Relaxed structures: I4/mmm Sm2O2Te(101) on P42/mnm TiO2(110)

3 cells of Sm2O2Te(101) on 4 of TiO2(110), with [13-1] along [1-12]; the film is strained by −1.2% and −2.4% in the plane and +3.1% along its normal. The learned potential PET-MAD placed the film on the substrate, for up to three pairs of terminations. DFT then relaxed up to 6 Å on each side of the interface, with the rest of the substrate held and the rest of the film rigid, and the same atoms of each slab alone.

The strained slab of I4/mmm Sm2O2Te(101) alone (30 O, 30 Sm and 15 Te atoms), relaxed in r2SCAN+rVV10:
75
Lattice="5.9148 6.4877 0 -5.9148 6.4877 0 0 0 30.24" pbc="T T F"
Sm -2.538 3.979 6.306
Sm 1.405 3.979 6.306
O -4.51 4.991 6.346
O -0.567 4.991 6.346
O 3.376 4.991 6.346
Sm -0.567 10.466 6.306
Te -0.567 1.658 7.351
Te -2.539 8.146 7.351
Te 1.405 8.146 7.351
O -2.538 4.66 8.35
O 1.405 4.66 8.35
O -0.567 11.148 8.35
Sm -4.51 5.764 8.577
Sm -0.567 5.764 8.577
Sm 3.376 5.764 8.577
Sm -2.538 2.992 9.923
Sm 1.405 2.992 9.923
Sm -0.567 9.48 9.923
O -0.567 4.12 10.243
O 3.376 4.12 10.243
O 1.405 10.608 10.243
Te -2.537 7.104 11.189
Te 1.406 7.104 11.189
Te 5.349 7.104 11.189
O -2.539 3.553 12.164
O 1.404 3.553 12.164
O -0.567 10.041 12.164
Sm -0.567 4.503 12.529
Sm 3.376 4.503 12.529
Sm 1.405 10.991 12.529
Sm 1.404 2.047 13.787
Sm -0.567 8.535 13.787
Sm 3.376 8.535 13.787
O -0.567 2.997 14.151
O -2.538 9.484 14.151
O 1.405 9.484 14.151
Te -2.537 5.934 15.116
Te 1.406 5.934 15.116
Te 5.349 5.934 15.116
O 1.404 2.383 16.091
O -0.567 8.87 16.091
O 3.376 8.871 16.091
Sm -0.567 3.333 16.456
Sm -2.539 9.82 16.456
Sm 1.405 9.82 16.456
Sm -4.511 7.364 17.714
Sm -0.567 7.364 17.714
Sm 3.376 7.364 17.714
O -0.567 1.826 18.078
O -2.538 8.314 18.078
O 1.405 8.314 18.078
Te -2.537 4.763 19.044
Te 1.406 4.763 19.044
Te -0.565 11.251 19.044
O -4.51 7.762 19.921
O -0.567 7.762 19.921
O 3.377 7.762 19.921
Sm -0.567 2.348 20.22
Sm -2.538 8.836 20.22
Sm 1.405 8.836 20.22
Sm -4.509 6.162 21.532
Sm -0.566 6.162 21.532
Sm 3.377 6.162 21.532
O -0.566 0.703 21.729
O -2.538 7.191 21.729
O 1.406 7.191 21.729
Te -2.538 3.735 22.764
Te 1.405 3.735 22.764
Te -0.567 10.222 22.764
Sm -0.565 1.392 23.707
O -4.509 6.936 23.689
O -0.566 6.936 23.689
O 3.378 6.936 23.689
Sm -2.536 7.879 23.707
Sm 1.407 7.879 23.707
